Relaxed structures from a DFT study of these cases, among others:
- the reaction Hf(acac)2* + F* + Sn(acac)2(g) → Hf(acac)3* + SnF(acac)(g) at the added Hf atom (originally bonded to 6 F) on HfF4(100) with one added HfF4 unit
- the etch reaction HfF4(s) + 3 Hacac(g) → HfF(acac)3(g) + 3 HF(g) of bulk HfF4 (C2/c)
- the reaction Hf* + 4 F* + 3 Hacac(g) → HfF(acac)3(g) + 3 HF(g) at the added Hf atom (originally bonded to 6 F) on HfF4(100) with one added HfF4 unit
- the reaction Hf* + 4 F* → HfF4(g) at the added Hf atom (originally bonded to 6 F) on HfF4(100) with one added HfF4 unit
- the reaction Hf(acac)3* + F* → HfF(acac)3(g) at the added Hf atom (originally bonded to 6 F) on HfF4(100) with one added HfF4 unit
- the reaction Hf(acac)2* + F* + Hacac(g) → Hf(acac)3* + HF(g) at the added Hf atom (originally bonded to 6 F) on HfF4(100) with one added HfF4 unit
- the reaction Hf* + 4 F* + 3 Sn(acac)2(g) → HfF(acac)3(g) + 3 SnF(acac)(g) at the added Hf atom (originally bonded to 6 F) on HfF4(100) with one added HfF4 unit
- the added Hf atom (originally bonded to 6 F) carrying 2 acac (the surface has 2 F fewer) on HfF4(100) with one added HfF4 unit

They can include metastable forms and reference structures, such as a clean host or a free molecule. Learned potentials proposed many of the starting structures, and made any amorphous part.

A slab (C15F129H21Hf33O6), relaxed in r2SCAN+rVV10 with the first 54 atoms held:
204
Lattice="12.5099 0 0 -3.1301 12.1119 0 0 0 35" pbc="T T F"
F 6.862 3.337 6
F -0.847 4.198 6.009
F -0.958 9.393 6
F 3.844 10.254 6.009
F 12.185 1.041 6.611
F 3.534 3.062 6.595
F 4.365 7.097 6.611
F 8.224 9.118 6.595
F 9.27 5.714 6.898
F 1.45 11.769 6.898
F 7.005 0.626 7.086
F -0.815 6.682 7.086
F 9.272 3.13 7.294
F 1.452 9.186 7.294
Hf 7.364 2.529 7.61
Hf 10.753 4.718 7.566
Hf -0.456 8.585 7.61
Hf 2.933 10.774 7.566
F 1.586 2.205 8.095
F 6.276 8.261 8.095
F 4.196 5.037 8.199
F 8.885 11.093 8.199
F 5.468 2.561 8.308
F 10.158 8.617 8.308
F 11.482 2.902 8.389
F 3.661 8.958 8.389
Hf -0.117 1.059 8.47
Hf 3.429 3.119 8.461
Hf 4.573 7.115 8.47
Hf 8.118 9.175 8.461
F 7.421 4.031 8.985
F -0.319 5.206 9.028
F -0.399 10.087 8.985
F 4.371 11.262 9.028
F 1.973 4.347 9.243
F 6.662 10.404 9.243
F 10.512 0.708 9.254
F 3.602 1.217 9.28
F 8.157 1.512 9.276
F 6.129 6.044 9.302
F 2.691 6.764 9.254
F 8.292 7.274 9.28
F 0.337 7.568 9.277
F -1.691 12.1 9.302
F 9.638 5.04 9.384
F 1.818 11.096 9.384
F 0.243 1.979 10.409
F 4.248 3.604 10.396
Hf 7.881 5.522 10.368
Hf 1.084 5.927 10.354
F 4.932 8.034 10.409
F 8.938 9.661 10.396
Hf 0.06 11.578 10.368
Hf 5.774 11.983 10.354
F 7.156 0.301 11.402
F 6.277 4.611 11.405
F 2.779 5.403 11.426
F -0.67 6.387 11.408
F 0.869 9.959 11.429
F -1.538 10.664 11.419
F 7.46 11.451 11.43
F 4.674 0.381 11.501
F 2.289 0.932 11.504
F 9.453 1.504 11.528
F 8.644 3.913 11.469
F 0.601 4.215 11.465
F 9.355 6.461 11.479
F 6.972 6.982 11.518
F 1.598 7.561 11.521
F 5.3 10.256 11.461
F -0.012 0.393 12.35
Hf 0.916 2.271 12.318
Hf 4.391 4.429 12.308
Hf 5.598 8.334 12.343
Hf 9.064 10.485 12.331
F 2.78 3.094 12.352
F 4.685 6.451 12.371
F 7.471 9.137 12.382
F 5.185 2.585 12.714
F 11.433 2.578 12.718
F 3.595 8.633 12.718
F 9.868 8.622 12.713
F 10.308 4.75 13.034
Hf 5.975 0.72 13.11
F 7.554 2.077 13.051
Hf 9.436 2.855 13.132
Hf 10.64 6.762 13.085
Hf 1.605 8.942 13.136
F 2.54 10.82 13.115
F -0.256 8.103 13.184
F 0.219 10.358 13.811
F 4.042 0.638 13.937
F 5.729 4.763 13.912
F -0.251 5.726 13.911
F 8.69 6.546 13.943
F -2.158 10.808 13.924
F 4.516 11.879 13.921
F 1.634 1.231 13.979
F 0.914 3.593 13.956
F 3.206 4.852 14.019
F 1.94 6.967 13.951
F 6.32 7.286 14.028
F 5.56 9.661 13.973
F 7.81 10.921 14.033
F 9.73 1.01 14.099
F 8.096 4.134 14.073
F 10.239 3.246 15.032
Hf 1.412 5.281 15.015
F -1.81 7.465 15.025
Hf -0.61 11.779 15.024
F 6.147 1.484 15.052
Hf 7.173 5.691 15.082
F 2.161 9.193 15.064
Hf 6.065 11.307 15.145
F 1.207 11.328 15.937
F 0.687 0.006 15.999
F 0.436 6.838 16.028
F 2.295 3.727 16.147
F 5.359 6.081 16.084
F -0.947 9.973 16.104
F 4.297 10.584 16.118
F 6.731 3.968 16.238
F -0.124 4.398 16.212
F 8.938 5.21 16.183
F 8.35 0.777 16.256
F 2.873 1.18 16.346
F 6.728 9.678 16.259
F 2.684 6.098 16.448
F 7.546 7.214 16.411
F 7.513 12.009 16.484
Hf -0.961 8.07 16.903
Hf 6.896 2.029 16.989
Hf 10.485 4.089 16.961
F 3.606 8.377 17.046
F 9.558 8.592 16.982
F 11.289 2.173 17.131
F 4.892 2.455 17.068
Hf 2.475 10.243 17.183
F 8.772 2.951 17.306
F 10.9 6.127 17.316
F 0.995 8.788 17.326
F 6.155 0.171 17.457
Hf 4.19 6.604 17.722
Hf 12.249 0.406 17.769
Hf 2.992 2.763 17.806
F 1.072 2.008 17.857
Hf 7.649 8.719 17.918
F 4.196 4.587 17.978
F 8.659 10.547 18.155
F 5.944 7.355 18.304
F 0.899 10.99 18.403
F -1.602 11.717 18.401
F -1.072 8.226 18.778
F 6.842 2.301 18.871
F 10.649 4.052 18.852
F 3.293 10.05 18.884
F 3.531 1.317 19.023
F 6.455 9.733 19.02
F 2.225 3.776 19.242
F 8.466 7.694 19.291
F 3.347 6.761 19.405
O 11.548 0.864 19.552
H 9.333 2.192 19.858
Hf -0.23 11.555 20.121
H 1.076 6.991 20.536
O 1.584 1.064 20.585
C 11.26 1.632 20.561
O 0.496 9.652 20.587
O -2.005 10.511 20.595
O 1.715 12.079 20.691
C 9.807 1.845 20.777
H 4.239 11.157 20.769
H 7.203 0.78 20.95
H 9.371 0.874 21.02
H 8.169 9.75 21.065
C 0.045 8.675 21.277
C 1.086 1.907 21.37
C -0.302 2.177 21.4
C -2.24 9.521 21.362
C 0.99 7.538 21.478
C 3.913 11.942 21.46
H 9.604 2.549 21.58
H 2.36 3.533 21.7
H 1.987 7.915 21.706
C 2.452 11.783 21.686
C -1.257 8.62 21.773
C 8.855 9.375 21.824
H 8.607 8.346 22.074
H -0.659 2.866 22.152
C 1.999 2.673 22.273
H 0.648 6.852 22.25
O -0.319 11.614 22.279
H -1.555 7.759 22.354
H 4.49 11.889 22.382
H 2.859 2.063 22.544
H 8.73 9.996 22.718
C 1.935 11.369 22.918
H 1.489 3.042 23.162
C 0.564 11.373 23.167
H 2.618 11.158 23.728
H -0.578 10.209 24.516
C 0.035 11.113 24.545
H -0.622 11.935 24.839
H 0.826 10.994 25.281

A slab (C15F129H21Hf33O6), relaxed in r2SCAN+rVV10 with the first 54 atoms held:
204
Lattice="12.5099 0 0 -3.1301 12.1119 0 0 0 35" pbc="T T F"
F 6.862 3.337 6
F -0.847 4.198 6.009
F -0.958 9.393 6
F 3.844 10.254 6.009
F 12.185 1.041 6.611
F 3.534 3.062 6.595
F 4.365 7.097 6.611
F 8.224 9.118 6.595
F 9.27 5.714 6.898
F 1.45 11.769 6.898
F 7.005 0.626 7.086
F -0.815 6.682 7.086
F 9.272 3.13 7.294
F 1.452 9.186 7.294
Hf 7.364 2.529 7.61
Hf 10.753 4.718 7.566
Hf -0.456 8.585 7.61
Hf 2.933 10.774 7.566
F 1.586 2.205 8.095
F 6.276 8.261 8.095
F 4.196 5.037 8.199
F 8.885 11.093 8.199
F 5.468 2.561 8.308
F 10.158 8.617 8.308
F 11.482 2.902 8.389
F 3.661 8.958 8.389
Hf -0.117 1.059 8.47
Hf 3.429 3.119 8.461
Hf 4.573 7.115 8.47
Hf 8.118 9.175 8.461
F 7.421 4.031 8.985
F -0.319 5.206 9.028
F -0.399 10.087 8.985
F 4.371 11.262 9.028
F 1.973 4.347 9.243
F 6.662 10.404 9.243
F 10.512 0.708 9.254
F 3.602 1.217 9.28
F 8.157 1.512 9.276
F 6.129 6.044 9.302
F 2.691 6.764 9.254
F 8.292 7.274 9.28
F 0.337 7.568 9.277
F -1.691 12.1 9.302
F 9.638 5.04 9.384
F 1.818 11.096 9.384
F 0.243 1.979 10.409
F 4.248 3.604 10.396
Hf 7.881 5.522 10.368
Hf 1.084 5.927 10.354
F 4.932 8.034 10.409
F 8.938 9.661 10.396
Hf 0.06 11.578 10.368
Hf 5.774 11.983 10.354
F 7.153 0.304 11.395
F 6.277 4.612 11.404
F 2.775 5.401 11.428
F -0.667 6.388 11.409
F 0.875 9.957 11.424
F -1.536 10.661 11.42
F 7.459 11.449 11.432
F 4.675 0.375 11.5
F 2.289 0.93 11.507
F 9.452 1.501 11.531
F 8.644 3.912 11.468
F 0.601 4.213 11.464
F 9.355 6.461 11.478
F 6.972 6.984 11.516
F 1.602 7.563 11.519
F 5.298 10.258 11.465
F -0.011 0.391 12.348
Hf 0.916 2.271 12.318
Hf 4.391 4.428 12.309
Hf 5.598 8.333 12.343
Hf 9.065 10.484 12.331
F 2.781 3.091 12.354
F 4.681 6.45 12.365
F 7.47 9.137 12.38
F 5.189 2.583 12.706
F 11.434 2.576 12.716
F 3.597 8.635 12.731
F 9.867 8.623 12.716
F 10.312 4.75 13.028
Hf 5.978 0.719 13.105
F 7.556 2.08 13.052
Hf 9.439 2.856 13.133
Hf 10.639 6.762 13.089
Hf 1.601 8.942 13.13
F 2.542 10.82 13.128
F -0.258 8.106 13.18
F 0.216 10.367 13.793
F 4.036 0.65 13.925
F 5.728 4.759 13.908
F -0.251 5.727 13.907
F 8.693 6.545 13.94
F -2.161 10.809 13.928
F 4.538 11.88 13.895
F 1.624 1.233 13.985
F 0.911 3.593 13.955
F 3.203 4.853 14.019
F 1.937 6.97 13.95
F 6.316 7.277 14.017
F 5.574 9.652 13.985
F 7.811 10.913 14.042
F 9.739 1.015 14.108
F 8.101 4.137 14.07
F 6.155 1.467 15.046
F 10.241 3.253 15.034
Hf 1.407 5.281 15.015
F -1.805 7.463 15.028
Hf -0.608 11.781 15.017
Hf 7.174 5.689 15.079
F 2.133 9.192 15.07
Hf 6.068 11.31 15.144
F 1.22 11.346 15.909
F 0.434 6.836 16.029
F -2.427 12.106 16.018
F 2.292 3.72 16.146
F 5.361 6.069 16.081
F -0.915 9.971 16.099
F 4.268 10.594 16.072
F 6.738 3.96 16.226
F -0.126 4.399 16.214
F 8.932 5.217 16.193
F 8.356 0.765 16.264
F 6.677 9.701 16.328
F 2.88 1.174 16.351
F 2.68 6.088 16.444
F 7.543 7.243 16.367
F 7.529 12.014 16.48
Hf -0.959 8.073 16.919
Hf 6.898 2.024 16.986
F 4.895 2.463 17.049
Hf 10.482 4.093 16.966
F 3.605 8.368 16.994
F 9.564 8.625 16.956
F 11.298 2.178 17.148
Hf 2.467 10.235 17.137
F 8.776 2.944 17.298
F 10.901 6.133 17.323
F 1.005 8.766 17.343
F 6.15 0.171 17.449
Hf 4.185 6.61 17.708
Hf 12.256 0.405 17.782
Hf 3.002 2.764 17.801
F 1.088 1.997 17.867
Hf 7.673 8.705 17.916
F 4.201 4.592 17.978
F 8.662 10.55 18.163
F 5.926 7.395 18.262
F 0.901 10.977 18.375
F -1.596 11.709 18.438
F -1.099 8.263 18.787
F 3.337 10.051 18.817
F 6.838 2.304 18.863
F 10.641 4.063 18.855
F 3.574 1.325 19.029
F 8.477 7.479 19.123
F 2.23 3.782 19.227
F 6.583 9.642 19.184
F 3.34 6.794 19.389
O 11.555 0.872 19.569
H 9.306 2.059 19.811
Hf -0.182 11.593 20.127
C 11.286 1.711 20.53
H 4.639 11.659 20.529
O 1.623 1.122 20.582
O 1.822 12.005 20.635
O 0.467 9.691 20.651
O -1.954 10.576 20.695
C 9.84 1.969 20.756
H 1.228 7.217 20.767
H 9.127 8.364 21.123
H 8.119 9.792 21.122
H 7.068 0.953 21.346
H 9.428 1.106 21.285
C 1.12 1.994 21.332
C -0.265 2.283 21.335
C 1.444 9.242 21.344
C 2.705 11.332 21.258
H 9.676 2.862 21.354
C 4.041 11.982 21.388
H 2.429 3.598 21.642
C 1.368 7.79 21.684
C 8.887 9.264 21.693
C 2.522 10.029 21.734
C -2.399 10.109 21.79
H -0.614 3.017 22.048
C 2.026 2.771 22.235
H 2.26 7.438 22.197
H 3.345 9.555 22.249
H 0.486 7.623 22.307
H 4.56 11.666 22.293
O -0.112 11.798 22.263
H 2.86 2.145 22.552
H 8.496 8.985 22.669
C -1.813 10.36 23.039
H 1.499 3.187 23.092
C -0.728 11.216 23.213
H -2.271 9.924 23.915
H 0.83 11.211 24.647
C -0.215 11.523 24.588
H 2.897 0.491 24.747
H -0.789 11.03 25.369

A slab (C15F129H21Hf33O6), relaxed in r2SCAN+rVV10 with the first 54 atoms held:
204
Lattice="12.5099 0 0 -3.1301 12.1119 0 0 0 35" pbc="T T F"
F 6.862 3.337 6
F -0.847 4.198 6.009
F -0.958 9.393 6
F 3.844 10.254 6.009
F 12.185 1.041 6.611
F 3.534 3.062 6.595
F 4.365 7.097 6.611
F 8.224 9.118 6.595
F 9.27 5.714 6.898
F 1.45 11.769 6.898
F 7.005 0.626 7.086
F -0.815 6.682 7.086
F 9.272 3.13 7.294
F 1.452 9.186 7.294
Hf 7.364 2.529 7.61
Hf 10.753 4.718 7.566
Hf -0.456 8.585 7.61
Hf 2.933 10.774 7.566
F 1.586 2.205 8.095
F 6.276 8.261 8.095
F 4.196 5.037 8.199
F 8.885 11.093 8.199
F 5.468 2.561 8.308
F 10.158 8.617 8.308
F 11.482 2.902 8.389
F 3.661 8.958 8.389
Hf -0.117 1.059 8.47
Hf 3.429 3.119 8.461
Hf 4.573 7.115 8.47
Hf 8.118 9.175 8.461
F 7.421 4.031 8.985
F -0.319 5.206 9.028
F -0.399 10.087 8.985
F 4.371 11.262 9.028
F 1.973 4.347 9.243
F 6.662 10.404 9.243
F 10.512 0.708 9.254
F 3.602 1.217 9.28
F 8.157 1.512 9.276
F 6.129 6.044 9.302
F 2.691 6.764 9.254
F 8.292 7.274 9.28
F 0.337 7.568 9.277
F -1.691 12.1 9.302
F 9.638 5.04 9.384
F 1.818 11.096 9.384
F 0.243 1.979 10.409
F 4.248 3.604 10.396
Hf 7.881 5.522 10.368
Hf 1.084 5.927 10.354
F 4.932 8.034 10.409
F 8.938 9.661 10.396
Hf 0.06 11.578 10.368
Hf 5.774 11.983 10.354
F 7.162 0.326 11.405
F 8.69 3.902 11.43
F 6.292 4.592 11.417
F 2.769 5.394 11.433
F -0.659 6.383 11.426
F 0.854 9.948 11.432
F 5.282 10.256 11.443
F -1.526 10.656 11.413
F 7.448 11.441 11.426
F 4.663 0.389 11.501
F 2.288 0.929 11.508
F 9.456 1.517 11.503
F 0.612 4.202 11.475
F 9.35 6.422 11.533
F 6.973 6.974 11.521
F 1.622 7.563 11.524
F -0.017 0.387 12.308
Hf 0.916 2.262 12.34
Hf 4.38 4.423 12.314
F 4.69 6.438 12.336
Hf 5.605 8.335 12.325
Hf 9.078 10.479 12.305
F 2.785 3.077 12.374
F 7.48 9.128 12.358
F 5.178 2.572 12.727
F 11.435 2.589 12.749
F 3.615 8.606 12.733
F 9.878 8.624 12.72
F 2.565 10.797 13.02
Hf 5.965 0.706 13.103
F 7.56 2.074 13.098
Hf 9.423 2.875 13.098
F 10.336 4.763 13.132
Hf 1.621 8.927 13.115
Hf 10.66 6.782 13.159
F -0.255 8.129 13.159
F 8.053 4.254 13.895
F 5.669 4.771 13.922
F -0.165 5.758 13.88
F 5.595 9.695 13.915
F 0.304 10.315 13.895
F -2.137 10.806 13.912
F 4.483 11.857 13.942
F 4.067 0.527 13.998
F 9.756 0.967 13.98
F 1.586 1.151 13.99
F 0.946 3.563 14.004
F 3.164 4.862 14.034
F 8.698 6.64 13.992
F 1.933 7.044 14.037
F 6.274 7.292 14.029
F 7.88 10.94 13.973
F 6.12 1.446 15.035
Hf 7.162 5.702 15.037
F 2.352 9.299 15.044
F 10.025 3.169 15.055
Hf 1.406 5.278 15.08
F -1.733 7.426 15.108
Hf 6.144 11.342 15.064
Hf -0.652 11.694 15.074
F -0.976 9.78 15.973
F 6.774 3.907 16.104
F -0.264 4.421 16.098
F 5.395 6.008 16.133
F 6.956 9.704 16.053
F 4.513 10.53 16.134
F 8.377 0.814 16.17
F 2.804 1.254 16.199
F 8.865 5.197 16.151
F 0.461 6.813 16.159
F 1.056 11.268 16.232
F -2.332 11.914 16.268
F 2.172 3.819 16.382
F 2.775 6.184 16.389
F 7.527 7.243 16.387
F 7.551 12.093 16.379
Hf 6.891 2.024 16.937
F 4.887 2.525 16.936
F 11.334 2.24 17.046
Hf 10.406 4.087 16.951
Hf 2.651 10.201 16.974
F 3.753 8.39 17.147
Hf -0.896 8.06 17.161
F 6.203 0.106 17.316
F 10.787 6.092 17.313
F 9.592 8.364 17.333
F 1.068 8.928 17.292
F 8.717 2.945 17.369
Hf 12.09 0.472 17.848
Hf 4.216 6.523 17.759
Hf 3.056 2.545 17.874
Hf 7.536 8.738 17.857
F 1.061 1.946 17.962
F 4.08 4.552 18.078
F 8.53 10.54 18.077
F 5.993 7.199 18.345
H 0.847 5.047 18.447
F -1.083 9.679 18.519
F 6.055 9.771 18.511
F 3.711 0.932 18.647
F 6.678 2.254 18.806
F 10.589 4.013 18.836
O -0.24 7.29 18.915
F 2.803 10.155 18.855
F -2.098 11.871 19.083
F 10.929 0.846 19.294
F 3.4 6.825 19.447
C 0.695 5.204 19.517
F 2.654 3.187 19.632
F 8.082 8.1 19.567
C -0.274 6.306 19.739
H 1.658 5.497 19.941
H 0.382 4.277 19.985
Hf -1.454 10.379 20.48
O -2.007 8.415 20.671
C -1.15 6.244 20.818
H 2.909 8.675 20.78
O 0.469 9.642 20.812
O 9.063 10.798 20.93
H 6.506 10.111 20.997
H 6.687 11.842 21.113
O -0.497 12.108 21.091
H 3.976 2.293 21.211
C 10.485 7.26 21.199
H -1.186 5.312 21.363
C 1.482 10.077 21.46
C 3.746 0.248 21.674
C 2.558 9.082 21.727
C 6.836 10.912 21.665
H 8.476 7.176 21.802
C 8.288 10.737 21.944
C 1.593 11.395 21.904
C 3.953 1.661 22.1
C 9.457 7.011 22.254
H 2.133 8.249 22.294
H 3.393 9.513 22.276
H 2.503 11.695 22.403
O -1.478 10.212 22.631
H 6.238 10.906 22.574
H 4.871 1.787 22.668
H 3.094 1.992 22.688
H 9.513 6.003 22.658
H 9.563 7.745 23.054
C 8.769 10.528 23.238
C -2.39 10.297 23.513
H 8.068 10.541 24.06
C -1.932 10.101 24.928
H -1.512 9.098 25.033
H -1.123 10.803 25.139
H 9.775 10.236 25.65

A slab (C15F129H21Hf33O6), relaxed in r2SCAN+rVV10 with the first 54 atoms held:
204
Lattice="12.5099 0 0 -3.1301 12.1119 0 0 0 35" pbc="T T F"
F 6.862 3.337 6
F -0.847 4.198 6.009
F -0.958 9.393 6
F 3.844 10.254 6.009
F 12.185 1.041 6.611
F 3.534 3.062 6.595
F 4.365 7.097 6.611
F 8.224 9.118 6.595
F 9.27 5.714 6.898
F 1.45 11.769 6.898
F 7.005 0.626 7.086
F -0.815 6.682 7.086
F 9.272 3.13 7.294
F 1.452 9.186 7.294
Hf 7.364 2.529 7.61
Hf 10.753 4.718 7.566
Hf -0.456 8.585 7.61
Hf 2.933 10.774 7.566
F 1.586 2.205 8.095
F 6.276 8.261 8.095
F 4.196 5.037 8.199
F 8.885 11.093 8.199
F 5.468 2.561 8.308
F 10.158 8.617 8.308
F 11.482 2.902 8.389
F 3.661 8.958 8.389
Hf -0.117 1.059 8.47
Hf 3.429 3.119 8.461
Hf 4.573 7.115 8.47
Hf 8.118 9.175 8.461
F 7.421 4.031 8.985
F -0.319 5.206 9.028
F -0.399 10.087 8.985
F 4.371 11.262 9.028
F 1.973 4.347 9.243
F 6.662 10.404 9.243
F 10.512 0.708 9.254
F 3.602 1.217 9.28
F 8.157 1.512 9.276
F 6.129 6.044 9.302
F 2.691 6.764 9.254
F 8.292 7.274 9.28
F 0.337 7.568 9.277
F -1.691 12.1 9.302
F 9.638 5.04 9.384
F 1.818 11.096 9.384
F 0.243 1.979 10.409
F 4.248 3.604 10.396
Hf 7.881 5.522 10.368
Hf 1.084 5.927 10.354
F 4.932 8.034 10.409
F 8.938 9.661 10.396
Hf 0.06 11.578 10.368
Hf 5.774 11.983 10.354
F 7.161 0.309 11.407
F 6.282 4.605 11.408
F 2.782 5.404 11.424
F -0.673 6.376 11.414
F 0.852 9.964 11.447
F -1.541 10.665 11.416
F 7.458 11.452 11.428
F 4.674 0.394 11.491
F 2.289 0.93 11.505
F 9.451 1.51 11.518
F 8.655 3.909 11.455
F 0.607 4.213 11.466
F 9.35 6.452 11.501
F 6.972 6.98 11.517
F 1.6 7.558 11.527
F 5.296 10.257 11.455
F -0.012 0.39 12.345
Hf 0.917 2.263 12.321
Hf 4.391 4.429 12.308
Hf 5.599 8.338 12.338
Hf 9.065 10.484 12.328
F 2.78 3.091 12.356
F 4.689 6.452 12.371
F 7.472 9.137 12.372
F 5.178 2.585 12.726
F 11.43 2.578 12.718
F 3.598 8.628 12.71
F 9.869 8.622 12.719
Hf 5.965 0.715 13.109
F 7.553 2.078 13.074
Hf 9.43 2.858 13.118
F 10.318 4.754 13.053
Hf 10.648 6.77 13.101
Hf 1.614 8.94 13.145
F 2.533 10.817 13.076
F -0.254 8.099 13.161
F 4.029 0.589 13.939
F 5.714 4.777 13.915
F -0.25 5.739 13.933
F 0.231 10.303 13.889
F -2.145 10.794 13.92
F 4.491 11.868 13.934
F 1.62 1.213 13.987
F 0.906 3.588 13.952
F 8.086 4.187 14.01
F 3.192 4.858 14.01
F 8.73 6.59 13.988
F 1.925 6.986 13.988
F 6.339 7.295 14.021
F 5.561 9.671 13.957
F 7.829 10.926 14.018
F 9.733 0.989 14.059
F 6.119 1.474 15.042
F 10.173 3.214 15.034
Hf 1.411 5.263 15.02
F 2.259 9.239 15.05
Hf 7.178 5.704 15.071
F -1.747 7.503 15.071
Hf 6.081 11.32 15.135
Hf -0.635 11.753 15.054
F 1.172 11.323 15.999
F -2.445 12.059 16.036
F 2.272 3.718 16.141
F 5.378 6.101 16.078
F 0.462 6.787 16.096
F 8.335 0.809 16.212
F 6.726 3.969 16.193
F -0.16 4.373 16.191
F 8.924 5.199 16.172
F 6.812 9.668 16.173
F -0.985 9.946 16.177
F 4.361 10.583 16.154
F 2.825 1.183 16.335
F 2.723 6.079 16.42
F 7.571 7.223 16.429
F 7.493 12.025 16.485
Hf 6.867 2.043 16.97
F 4.853 2.461 16.979
Hf 10.451 4.059 16.962
Hf -0.907 8.029 16.956
F 3.638 8.364 17.048
F 11.267 2.173 17.122
F 9.642 8.466 17.227
F 1.034 8.832 17.242
Hf 2.525 10.253 17.169
F 8.729 2.953 17.322
F 10.884 6.091 17.325
F 6.157 0.178 17.452
Hf 4.203 6.58 17.717
Hf 12.209 0.427 17.81
Hf 2.98 2.75 17.799
F 1.041 2.023 17.883
Hf 7.61 8.739 17.915
F 4.222 4.57 17.977
F 8.652 10.524 18.111
F 5.953 7.305 18.336
F 0.934 10.969 18.486
F -1.653 11.785 18.526
F 6.704 2.383 18.832
F 6.301 9.79 18.811
F 3.525 1.28 18.949
F 10.596 4.03 18.854
O -0.653 7.945 18.913
F 3.327 10.051 18.87
F 2.211 3.811 19.2
F 3.28 6.733 19.366
F 11.402 0.751 19.487
H -0.317 5.35 19.506
F 8.326 7.885 19.461
H 1.085 6.295 19.983
C -0.737 7.356 20.068
C 0.035 6.099 20.216
Hf -0.21 11.467 20.176
O -1.753 10.037 20.265
O 1.766 1 20.787
O 1.033 9.874 20.788
H 0.332 3.111 20.955
H 3.516 9.114 21.043
O 4.468 0.422 21.096
C -1.51 7.863 21.093
C -2.109 9.133 21.084
H 6.414 2.22 21.24
H -0.048 5.693 21.221
H 2.501 7.73 21.337
C 2.049 2.006 21.516
H 8.389 9.552 21.478
C 4.478 1.539 21.713
C 2.814 8.685 21.761
C 0.891 2.882 21.863
H -1.689 7.22 21.944
C 1.637 9.592 21.877
C 3.337 2.305 21.976
C 9.319 9.477 22.049
C 5.828 2.015 22.14
O -0.638 11.251 22.322
H 1.202 3.8 22.357
H 0.218 2.322 22.518
H 3.468 3.223 22.53
H 9.518 10.457 22.482
H 6.34 1.214 22.675
H 3.3 8.519 22.72
H 5.78 2.911 22.755
H 9.193 8.719 22.82
C 1.227 10.061 23.126
C 0.058 10.808 23.286
H 1.774 9.749 24.004
C -0.466 11.115 24.658
H 2.556 0.085 24.763
H -1.465 10.684 24.765
H 0.177 10.731 25.446
